Relaxed structures from a DFT study of the etch step *Ga + *OH + HI(g) → *Ga-I + H2O(g) (HI turning OH into H2O) on GaN(0001), with OH on three in four of the top Ga atoms and H2O on the rest

They can include metastable forms and reference structures, such as a clean host or a free molecule. Learned potentials proposed many of the starting structures, and made any amorphous part.

A slab (Ga48H23IN48O11), relaxed in r2SCAN+rVV10 with the first 57 atoms held:
131
Lattice="11.0056 0 0 -5.5028 9.5311 0 0 0 27.5" pbc="T T F"
H 1.828 0.011 6
H -0.904 1.588 6.001
H 1.827 3.166 6.001
H 7.331 3.188 6
H 4.599 4.765 6.001
H 7.33 6.343 6
H 1.828 6.365 6.001
H -0.904 7.942 6.001
H 1.828 9.52 6.001
N 7.339 0.003 7.021
N 4.586 1.588 6.954
N 10.085 1.588 7.021
N 1.836 3.18 7.021
N 7.339 3.174 7.02
N -0.917 4.766 6.954
N 4.582 4.765 7.021
N -3.667 6.357 7.02
N 1.836 6.351 7.021
N -0.921 7.942 7.021
N 4.586 7.943 6.954
N -3.667 9.528 7.02
Ga 3.708 0.068 7.604
Ga 0.917 1.588 7.64
Ga 6.341 1.589 7.604
Ga 3.708 3.109 7.604
Ga -1.795 3.245 7.604
Ga 0.839 4.766 7.604
Ga 6.42 4.765 7.64
Ga -1.795 6.286 7.604
Ga 3.708 6.422 7.604
Ga 0.917 7.943 7.641
Ga 6.342 7.943 7.604
Ga 3.708 9.463 7.603
N 3.668 0 9.56
N 9.171 0 9.56
N 0.917 1.589 9.56
N 6.42 1.589 9.56
N -1.834 3.177 9.56
N 3.668 3.177 9.56
N 0.917 4.766 9.56
N 6.42 4.766 9.56
N -1.834 6.354 9.56
N 3.668 6.354 9.56
N -4.586 7.943 9.56
N 0.917 7.943 9.56
Ga 1.834 0 10.198
Ga 7.337 0 10.198
Ga -0.917 1.589 10.198
Ga 4.586 1.589 10.198
Ga 1.834 3.177 10.198
Ga 7.337 3.177 10.198
Ga -0.917 4.766 10.198
Ga 4.586 4.766 10.198
Ga -3.669 6.354 10.198
Ga 1.834 6.354 10.198
Ga -0.917 7.943 10.198
Ga 4.586 7.943 10.198
N -0.918 1.604 12.135
N 4.584 1.594 12.141
N 1.832 3.181 12.149
N 7.34 3.164 12.143
N 4.593 4.768 12.137
N 7.345 6.339 12.138
N 1.825 6.355 12.148
N -0.913 7.94 12.148
N 4.587 7.953 12.128
N -3.672 9.529 12.126
N 1.826 9.519 12.141
N -0.914 4.772 12.16
Ga 3.664 0.002 12.777
Ga 9.168 0.016 12.768
Ga 0.914 1.58 12.776
Ga 6.417 1.575 12.799
Ga -1.836 3.187 12.81
Ga 3.671 3.181 12.779
Ga 0.916 4.77 12.813
Ga 6.431 4.75 12.787
Ga -1.833 6.358 12.813
Ga 3.669 6.366 12.755
Ga -4.58 7.931 12.762
Ga 0.913 7.941 12.824
N 3.649 0.012 14.701
N 9.177 0.027 14.696
N 0.919 1.574 14.703
N 6.404 1.556 14.741
N 3.671 3.204 14.74
N 6.428 4.733 14.725
N 3.684 6.381 14.686
N 6.426 7.919 14.69
N -1.84 3.199 14.763
N 0.93 4.767 14.794
N -1.841 6.366 14.775
N 0.911 7.934 14.783
Ga 1.833 3.149 15.317
Ga 4.599 4.795 15.284
Ga 4.599 7.974 15.266
Ga -0.909 1.605 15.379
Ga 4.57 1.583 15.363
Ga 7.327 3.142 15.412
Ga -0.922 4.781 15.426
Ga 7.32 6.341 15.385
Ga 1.866 6.372 15.411
Ga -0.939 7.981 15.408
Ga -3.674 9.514 15.351
Ga 1.851 9.527 15.406
O -0.62 1.68 17.184
O 4.314 1.701 17.192
O 1.98 2.82 17.218
O 7.354 2.903 17.224
O 4.624 5.1 17.189
O 2.326 6.349 17.193
O 6.912 6.284 17.19
O 4.754 8.267 17.177
O -1.171 8.382 17.185
O -3.927 9.394 17.178
O 2.183 9.357 17.213
H 5.659 8.739 17.346
H 2.856 2.307 17.377
H 5.494 5.613 17.369
H 3.809 5.66 17.407
H 4.001 8.855 17.434
H 4.369 0.792 17.542
H 1.202 2.275 17.494
H -3.214 8.841 17.536
H 7.564 0.688 17.636
H 9.687 2.174 17.631
H 6.458 2.802 17.576
H 2.102 7.175 17.645
H 7.574 5.786 17.691
H -0.858 7.689 17.779
I -0.866 4.999 18

A slab (Ga48H23IN48O11), relaxed in r2SCAN+rVV10 with the first 57 atoms held:
131
Lattice="11.0056 0 0 -5.5028 9.5311 0 0 0 27.5" pbc="T T F"
H 1.828 0.011 6
H -0.904 1.588 6.001
H 1.827 3.166 6.001
H 7.331 3.188 6
H 4.599 4.765 6.001
H 7.33 6.343 6
H 1.828 6.365 6.001
H -0.904 7.942 6.001
H 1.828 9.52 6.001
N 7.339 0.003 7.021
N 4.586 1.588 6.954
N 10.085 1.588 7.021
N 1.836 3.18 7.021
N 7.339 3.174 7.02
N -0.917 4.766 6.954
N 4.582 4.765 7.021
N -3.667 6.357 7.02
N 1.836 6.351 7.021
N -0.921 7.942 7.021
N 4.586 7.943 6.954
N -3.667 9.528 7.02
Ga 3.708 0.068 7.604
Ga 0.917 1.588 7.64
Ga 6.341 1.589 7.604
Ga 3.708 3.109 7.604
Ga -1.795 3.245 7.604
Ga 0.839 4.766 7.604
Ga 6.42 4.765 7.64
Ga -1.795 6.286 7.604
Ga 3.708 6.422 7.604
Ga 0.917 7.943 7.641
Ga 6.342 7.943 7.604
Ga 3.708 9.463 7.603
N 3.668 0 9.56
N 9.171 0 9.56
N 0.917 1.589 9.56
N 6.42 1.589 9.56
N -1.834 3.177 9.56
N 3.668 3.177 9.56
N 0.917 4.766 9.56
N 6.42 4.766 9.56
N -1.834 6.354 9.56
N 3.668 6.354 9.56
N -4.586 7.943 9.56
N 0.917 7.943 9.56
Ga 1.834 0 10.198
Ga 7.337 0 10.198
Ga -0.917 1.589 10.198
Ga 4.586 1.589 10.198
Ga 1.834 3.177 10.198
Ga 7.337 3.177 10.198
Ga -0.917 4.766 10.198
Ga 4.586 4.766 10.198
Ga -3.669 6.354 10.198
Ga 1.834 6.354 10.198
Ga -0.917 7.943 10.198
Ga 4.586 7.943 10.198
N -0.913 1.6 12.135
N 4.585 1.596 12.141
N 1.832 3.176 12.147
N 7.341 3.168 12.144
N 4.596 4.77 12.144
N 1.832 6.346 12.144
N 7.339 6.346 12.143
N -0.915 7.936 12.144
N 4.581 7.953 12.129
N -3.667 9.529 12.127
N 1.822 9.52 12.138
N -0.92 4.776 12.156
Ga 3.67 0 12.776
Ga 9.163 0.016 12.766
Ga 0.919 1.576 12.783
Ga 6.417 1.58 12.796
Ga -1.831 3.185 12.804
Ga 3.671 3.184 12.78
Ga 0.911 4.763 12.802
Ga 6.434 4.754 12.799
Ga -1.84 6.361 12.819
Ga 3.672 6.366 12.769
Ga 0.915 7.929 12.805
Ga 6.417 7.941 12.766
N 3.672 0.005 14.7
N 9.16 0.032 14.693
N 0.929 1.565 14.716
N 6.408 1.561 14.74
N 3.672 3.204 14.741
N 6.44 4.736 14.741
N 3.69 6.381 14.709
N 0.918 7.903 14.748
N 6.405 7.946 14.692
N -1.823 3.192 14.751
N 0.915 4.748 14.771
N -1.856 6.37 14.791
Ga 1.834 3.147 15.316
Ga 4.61 4.787 15.305
Ga 4.587 7.984 15.291
Ga -0.908 1.599 15.365
Ga 4.578 1.587 15.354
Ga 7.347 3.138 15.418
Ga -0.931 4.776 15.419
Ga 1.866 6.337 15.395
Ga 7.295 6.357 15.398
Ga -0.917 7.97 15.392
Ga -3.653 9.505 15.367
Ga 1.836 9.511 15.37
O -0.628 1.48 17.183
O 4.346 1.729 17.188
O 2.005 2.785 17.222
O 7.53 2.952 17.205
O 4.663 5.026 17.208
O 2.318 6.147 17.173
O 6.828 6.365 17.18
O 4.412 8.291 17.214
O -0.883 8.368 17.203
O -3.688 9.273 17.185
O 2.073 9.261 17.184
H 3.415 8.558 17.344
H 2.905 2.298 17.369
H 3.807 5.512 17.428
H 5.496 5.61 17.386
H 4.871 9.147 17.42
H 1.265 2.205 17.509
H -4.158 7.282 17.504
H -2.787 9.051 17.47
H 4.478 0.855 17.589
H 9.61 1.852 17.646
H 6.73 2.62 17.628
H 1.294 8.831 17.564
H 1.6 5.79 17.715
H -0.876 7.566 17.747
I -0.858 4.94 17.997

A slab (Ga48H23IN48O11), relaxed in r2SCAN+rVV10 with the first 57 atoms held:
131
Lattice="11.0056 0 0 -5.5028 9.5311 0 0 0 27.5" pbc="T T F"
H 1.83 0.01 6
H -0.9 1.59 6
H 1.83 3.17 6
H 7.33 3.19 6
H 4.6 4.77 6
H 7.33 6.34 6
H 1.83 6.37 6
H -0.9 7.94 6
H 1.83 9.52 6
N 7.34 0 7.02
N 4.59 1.59 6.95
N 10.08 1.59 7.02
N 1.84 3.18 7.02
N 7.34 3.17 7.02
N -0.92 4.77 6.95
N 4.58 4.77 7.02
N -3.67 6.36 7.02
N 1.84 6.35 7.02
N -0.92 7.94 7.02
N 4.59 7.94 6.95
N -3.67 9.53 7.02
Ga 3.71 0.07 7.6
Ga 0.92 1.59 7.64
Ga 6.34 1.59 7.6
Ga 3.71 3.11 7.6
Ga -1.79 3.24 7.6
Ga 0.84 4.77 7.6
Ga 6.42 4.77 7.64
Ga -1.8 6.29 7.6
Ga 3.71 6.42 7.6
Ga 0.92 7.94 7.64
Ga 6.34 7.94 7.6
Ga 3.71 9.46 7.6
N 3.67 0 9.56
N 9.17 0 9.56
N 0.92 1.59 9.56
N 6.42 1.59 9.56
N -1.83 3.18 9.56
N 3.67 3.18 9.56
N 0.92 4.77 9.56
N 6.42 4.77 9.56
N -1.83 6.35 9.56
N 3.67 6.35 9.56
N 0.92 7.94 9.56
N 6.416 7.94 9.56
Ga 1.83 0 10.2
Ga 7.34 0 10.2
Ga 4.59 1.59 10.2
Ga 10.086 1.59 10.2
Ga 1.83 3.18 10.2
Ga 7.34 3.18 10.2
Ga -0.92 4.77 10.2
Ga 4.59 4.77 10.2
Ga 1.83 6.35 10.2
Ga 7.336 6.35 10.2
Ga -0.92 7.94 10.2
Ga 4.59 7.94 10.2
N -0.916 1.604 12.136
N 4.587 1.593 12.148
N 1.832 3.178 12.148
N 7.339 3.164 12.144
N 4.59 4.77 12.139
N -3.659 6.343 12.138
N 1.827 6.351 12.148
N 4.587 7.954 12.133
N -3.67 9.527 12.129
N 1.825 9.523 12.146
N -0.917 4.775 12.157
N -0.913 7.94 12.15
Ga 3.665 0.001 12.784
Ga 9.168 0.018 12.77
Ga 0.916 1.578 12.78
Ga 6.417 1.578 12.813
Ga -1.836 3.188 12.805
Ga 3.671 3.181 12.781
Ga 0.913 4.765 12.804
Ga 6.43 4.754 12.782
Ga -1.834 6.361 12.817
Ga 3.668 6.367 12.762
Ga -4.58 7.933 12.768
Ga 0.916 7.937 12.819
N 3.653 0.005 14.712
N 9.177 0.034 14.697
N 0.925 1.569 14.708
N 3.672 3.203 14.742
N 6.427 4.74 14.707
N 3.683 6.383 14.7
N 6.424 7.921 14.698
N 6.408 1.559 14.769
N -1.839 3.2 14.753
N 0.918 4.754 14.776
N -1.842 6.367 14.785
N 0.921 7.918 14.771
Ga 1.833 3.147 15.317
Ga 4.607 4.79 15.286
Ga 4.597 7.979 15.269
Ga -0.906 1.609 15.376
Ga 4.566 1.583 15.377
Ga 7.328 3.154 15.411
Ga -0.925 4.774 15.412
Ga 1.867 6.346 15.398
Ga 7.31 6.339 15.387
Ga -0.924 7.975 15.406
Ga -3.673 9.511 15.37
Ga 1.858 9.512 15.4
O -0.611 1.693 17.175
O 4.271 1.689 17.2
O 1.96 2.821 17.221
O 7.387 3.21 17.225
O 4.635 5.063 17.19
O 2.331 6.196 17.179
O 6.944 6.285 17.2
O 4.66 8.229 17.187
O -0.959 8.392 17.197
O -3.946 9.388 17.189
O 2.259 9.393 17.191
H 2.834 2.294 17.379
H 3.778 5.57 17.396
H 5.466 5.618 17.375
H 3.831 8.744 17.421
H 5.502 8.755 17.39
H 1.171 2.286 17.491
H 4.321 0.782 17.553
H 9.617 2.028 17.641
H 6.647 2.738 17.625
H 7.442 5.559 17.608
H -3.315 8.761 17.568
H 1.627 5.834 17.734
H 1.548 8.984 17.697
H -0.87 7.614 17.765
I -0.824 4.995 18.011

A slab (Ga48H23IN48O11), relaxed in r2SCAN+rVV10 with the first 57 atoms held:
131
Lattice="11.0056 0 0 -5.5028 9.5311 0 0 0 27.5" pbc="T T F"
H 1.828 0.011 6
H -0.904 1.588 6.001
H 1.827 3.166 6.001
H 7.331 3.188 6
H 4.599 4.765 6.001
H 7.33 6.343 6
H 1.828 6.365 6.001
H -0.904 7.942 6.001
H 1.828 9.52 6.001
N 7.339 0.003 7.021
N 4.586 1.588 6.954
N 10.085 1.588 7.021
N 1.836 3.18 7.021
N 7.339 3.174 7.02
N -0.917 4.766 6.954
N 4.582 4.765 7.021
N -3.667 6.357 7.02
N 1.836 6.351 7.021
N -0.921 7.942 7.021
N 4.586 7.943 6.954
N -3.667 9.528 7.02
Ga 3.708 0.068 7.604
Ga 0.917 1.588 7.64
Ga 6.341 1.589 7.604
Ga 3.708 3.109 7.604
Ga -1.795 3.245 7.604
Ga 0.839 4.766 7.604
Ga 6.42 4.765 7.64
Ga -1.795 6.286 7.604
Ga 3.708 6.422 7.604
Ga 0.917 7.943 7.641
Ga 6.342 7.943 7.604
Ga 3.708 9.463 7.603
N 3.668 0 9.56
N 9.171 0 9.56
N 0.917 1.589 9.56
N 6.42 1.589 9.56
N -1.834 3.177 9.56
N 3.668 3.177 9.56
N 0.917 4.766 9.56
N 6.42 4.766 9.56
N -1.834 6.354 9.56
N 3.668 6.354 9.56
N -4.586 7.943 9.56
N 0.917 7.943 9.56
Ga 1.834 0 10.198
Ga 7.337 0 10.198
Ga -0.917 1.589 10.198
Ga 4.586 1.589 10.198
Ga 1.834 3.177 10.198
Ga 7.337 3.177 10.198
Ga -0.917 4.766 10.198
Ga 4.586 4.766 10.198
Ga -3.669 6.354 10.198
Ga 1.834 6.354 10.198
Ga -0.917 7.943 10.198
Ga 4.586 7.943 10.198
N -0.914 1.606 12.136
N 1.84 3.173 12.141
N -0.919 4.769 12.146
N 4.591 4.769 12.145
N 7.339 6.339 12.136
N 1.829 6.353 12.137
N -0.914 7.94 12.141
N 4.582 7.955 12.131
N -3.667 9.528 12.125
N 1.825 9.529 12.147
N 4.587 1.591 12.153
N 7.334 3.164 12.153
Ga 9.169 0.022 12.77
Ga 0.922 1.578 12.777
Ga 6.414 1.579 12.823
Ga -1.835 3.189 12.805
Ga 3.673 3.179 12.791
Ga 0.914 4.761 12.785
Ga 6.428 4.756 12.793
Ga -1.834 6.357 12.803
Ga 3.665 6.368 12.763
Ga -4.581 7.936 12.759
Ga 0.914 7.936 12.806
Ga -1.837 9.526 12.79
N 9.18 0.042 14.703
N 0.934 1.572 14.704
N 6.425 4.742 14.744
N 0.921 4.751 14.728
N -1.844 6.359 14.746
N 3.675 6.387 14.704
N 0.918 7.919 14.749
N 6.42 7.926 14.681
N -1.848 9.523 14.719
N 6.406 1.563 14.8
N -1.842 3.199 14.76
N 3.678 3.202 14.757
Ga 1.828 3.165 15.313
Ga 4.593 4.798 15.302
Ga 4.601 7.979 15.262
Ga -0.892 1.613 15.369
Ga 4.55 1.572 15.404
Ga 7.335 3.159 15.411
Ga -0.91 4.786 15.411
Ga 1.844 6.339 15.378
Ga 7.329 6.361 15.375
Ga -0.928 7.949 15.396
Ga -3.675 9.51 15.377
Ga 1.857 9.495 15.395
O 4.123 1.615 17.197
O -0.536 1.769 17.162
O 1.9 2.865 17.219
O -0.66 5.126 17.2
O 4.52 5.111 17.21
O 2.166 6.089 17.179
O 6.985 6.457 17.184
O -0.922 8.19 17.209
O 4.645 8.213 17.178
O 2.278 9.286 17.174
O -3.98 9.36 17.191
H 2.742 2.286 17.38
H 3.608 5.553 17.391
H 3.786 8.698 17.402
H 5.481 8.759 17.375
H 1.073 2.357 17.455
H 5.278 5.698 17.459
H -3.476 8.601 17.522
H 4.173 0.724 17.576
H 1.416 5.625 17.582
H -0.854 7.329 17.646
H 9.684 1.919 17.704
H 7.519 5.823 17.68
H 1.556 8.914 17.695
H -1.061 4.46 17.77
I 7.349 3.13 18.002
